Relaxed crystal structures

Bi2Si2O7 (C2/m), relaxed in r2SCAN:
{"group": "C2/m", "cell": {"a": 7.096, "b": 9.295, "c": 4.711, "beta": 100.07}, "sites": [["Bi", "4g", 0, 0.3063, 0], ["Si", "4i", 0.2181, 0, 0.4279], ["O", "2c", 0, 0, 0.5], ["O", "4i", 0.3693, 0, 0.7349], ["O", "8j", 0.2496, 0.1453, 0.2503]]}

Bi2Si2O7 (P21/c), relaxed in r2SCAN:
{"group": "P2_1/c", "cell": {"a": 4.692, "b": 11.473, "c": 5.708, "beta": 94.14}, "sites": [["Bi", "4e", 0.9297, 0.3482, 0.0971], ["Si", "4e", 0.3964, 0.3896, 0.6568], ["O", "2b", 0.5, 0.5, 0.5], ["O", "4e", 0.2316, 0.4418, 0.8761], ["O", "4e", 0.1901, 0.3055, 0.4885], ["O", "4e", 0.6783, 0.317, 0.7568]]}

Bi6TeO12 (R-3), relaxed in r2SCAN:
{"group": "R-3", "cell": {"a": 10.49, "c": 9.344}, "sites": [["Bi", "18f", 0.046, 0.2367, 0.657], ["Te", "3a", 0, 0, 0], ["O", "18f", 0.0411, 0.1702, 0.8849], ["O", "18f", 0.0387, 0.2008, 0.3899]]}

Bi6TeO12 (R-3), relaxed in r2SCANh:
{"group": "R-3", "cell": {"a": 10.522, "c": 9.301}, "sites": [["Bi", "18f", 0.046, 0.2336, 0.6588], ["Te", "3a", 0, 0, 0], ["O", "18f", 0.0416, 0.1689, 0.8844], ["O", "18f", 0.0385, 0.1971, 0.3881]]}
